Relaxed surfaces of Sn3GeO5 (P21)

Miller indices refer to the conventional cell with roughly a = 5.3 Å, b = 10.0 Å, c = 5.4 Å, beta = 93.3°. A slab's termination, or an adsorbate's site, needn't be the most stable one. Unless it was free, the lattice is the bulk crystal's, which may come from another functional.

A (101) slab (6 Ge, 30 O and 18 Sn atoms), relaxed in r2SCAN:
54
Lattice="7.9317 0 0 0 10.0305 0 0 0 25.2648" pbc="T T F"
Sn 6.301 2.627 7.14
Sn 1.57 7.623 7.174
O 0.205 9.131 7.301
O 7.723 4.04 7.438
O 7.143 1.381 8.735
O 0.613 6.466 8.722
Ge 7.277 9.63 8.7
O 5.2 3.313 8.848
Ge 0.521 4.703 8.845
O 5.641 8.955 8.81
O 2.567 8.426 8.903
Sn 3.864 10.02 9.08
O 2.146 4.084 9.157
Sn 4.027 5.003 9.226
O 7.567 4.209 10.343
O 7.877 8.98 10.256
Sn 6.253 2.465 10.47
Sn 1.582 7.584 10.564
Sn 5.897 7.704 10.834
Sn 2.269 2.501 10.989
O 4.305 9.236 11.095
O 3.859 4.086 11.208
O 1.825 9.16 12.342
Sn 0.01 5.099 12.386
Ge 3.464 9.814 12.548
O 3.455 1.524 12.612
O 1.322 3.506 12.565
Ge 4.468 4.799 12.716
O 4.476 6.539 12.653
O 6.61 8.521 12.699
Sn 7.922 0.084 12.879
O 6.106 4.145 12.923
O 4.073 9.101 14.057
O 3.626 4.221 14.17
Sn 5.663 7.516 14.276
Sn 2.035 2.688 14.431
Sn 6.349 2.569 14.7
Sn 1.679 7.481 14.795
O 0.364 9.225 14.922
O 0.055 3.964 15.009
Sn 3.905 10.019 16.039
O 5.786 9.1 16.108
Sn 4.068 5.005 16.185
O 5.364 3.41 16.362
O 2.731 8.328 16.417
Ge 7.411 9.719 16.419
O 7.319 1.451 16.543
O 2.291 3.939 16.455
O 0.788 6.396 16.53
Ge 0.654 4.615 16.564
O 0.209 9.056 17.827
O 7.727 4.116 17.963
Sn 6.361 2.608 18.09
Sn 1.631 7.643 18.125
